Relaxed structures: Pm-3n V3Ge(110) on Im-3m Fe(110)

1 cell of V3Ge(110) on 6 of Fe(110), with [001] along [1-1-1]; the film is strained by +4.5% and +4.5% in the plane and −3.8% along its normal. The learned potential PET-MAD placed the film on the substrate, for up to three pairs of terminations. DFT then relaxed up to 6 Å on each side of the interface, with the rest of the substrate held and the rest of the film rigid, and the same atoms of each slab alone.

The interface (36 Fe, 8 Ge and 24 V atoms), relaxed in r2SCAN+rVV10:
68
Lattice="-4.9449 0 0 0 -6.9932 0 0 0 38.4" pbc="T T F"
Fe -4.121 -5.828 7.606
Fe -1.648 -5.828 7.606
Fe -2.472 -3.497 7.606
Fe 0 -3.497 7.606
Fe -3.297 -1.165 7.606
Fe -0.824 -1.165 7.606
Fe -3.297 -4.662 9.625
Fe -0.824 -4.662 9.625
Fe -4.121 -2.331 9.625
Fe -1.648 -2.331 9.625
Fe -2.472 0 9.625
Fe 0 0 9.625
Fe -4.121 -5.828 11.644
Fe -1.648 -5.828 11.644
Fe -2.472 -3.497 11.644
Fe 0 -3.497 11.644
Fe -3.297 -1.165 11.644
Fe -0.824 -1.165 11.644
Fe -3.298 -4.663 13.659
Fe -0.825 -4.66 13.655
Fe -4.122 -2.334 13.654
Fe -1.649 -2.332 13.659
Fe -2.474 -0.001 13.653
Fe -0.001 -0.001 13.658
Fe -4.125 -5.827 15.662
Fe -1.648 -5.821 15.657
Fe -2.475 -3.498 15.666
Fe -0.002 -3.498 15.671
Fe -3.302 -1.176 15.656
Fe -0.825 -1.169 15.662
Fe -2.476 -0.003 17.612
Fe -3.318 -4.662 17.689
Fe -0.832 -4.661 17.665
Fe -4.12 -2.338 17.665
Fe -1.634 -2.337 17.689
Fe -0.004 -0.003 17.684
V -1.78 -5.915 19.583
V -3.174 -1.086 19.584
V -0.004 -3.501 19.743
V -4.201 -5.842 19.842
V -2.477 -3.501 19.785
V -0.752 -1.159 19.843
Ge -1.036 -4.946 21.618
Ge -3.918 -2.058 21.618
V -3.535 -4.527 22.049
V -1.419 -2.478 22.049
V -2.477 -0.006 22.707
V -0.004 -0.006 22.827
V -1.268 -4.294 23.92
V -3.685 -2.711 23.919
Ge -3.713 -5.25 24.562
Ge -1.24 -1.755 24.563
V -1.241 -6.146 25.318
V -3.713 -0.859 25.318
V -2.478 -3.503 26.148
V -0.003 -3.504 26.148
V -3.714 -6.163 27.037
V -1.242 -0.835 27.038
Ge -1.243 -5.252 27.763
Ge -3.715 -1.749 27.758
V -3.713 -4.263 28.506
V -1.241 -2.736 28.511
V -2.479 -0.005 29.351
V -0.004 -0.006 29.35
V -1.243 -4.416 30.228
V -3.716 -2.572 30.222
Ge -3.716 -5.185 30.826
Ge -1.242 -1.812 30.831

The strained slab of Pm-3n V3Ge(110) alone (8 Ge and 24 V atoms), relaxed in r2SCAN+rVV10:
32
Lattice="-4.9449 0 0 0 -6.9932 0 0 0 25.6" pbc="T T F"
V -1.246 -5.981 6.906
V -3.722 -1.028 6.906
V -2.473 -3.505 7.797
V -0.002 -3.505 7.797
V -3.71 -6.246 8.23
V -1.239 -0.762 8.23
Ge -1.238 -5.311 9.289
Ge -3.711 -1.698 9.288
V -3.71 -4.361 9.906
V -1.239 -2.648 9.906
V -2.474 -0.008 10.866
V -0.001 -0.008 10.866
V -1.236 -4.368 11.664
V -3.708 -2.641 11.664
Ge -3.709 -5.252 12.406
Ge -1.236 -1.757 12.407
V -1.237 -6.148 13.162
V -3.709 -0.861 13.162
V -4.944 -3.506 13.992
V -2.473 -3.505 13.992
V -3.71 -6.165 14.881
V -1.238 -0.837 14.882
Ge -1.239 -5.254 15.607
Ge -3.711 -1.751 15.602
V -3.709 -4.266 16.35
V -1.237 -2.738 16.355
V -4.944 -0.008 17.194
V -2.474 -0.007 17.195
V -1.239 -4.418 18.072
V -3.712 -2.574 18.066
Ge -3.711 -5.187 18.67
Ge -1.238 -1.814 18.674
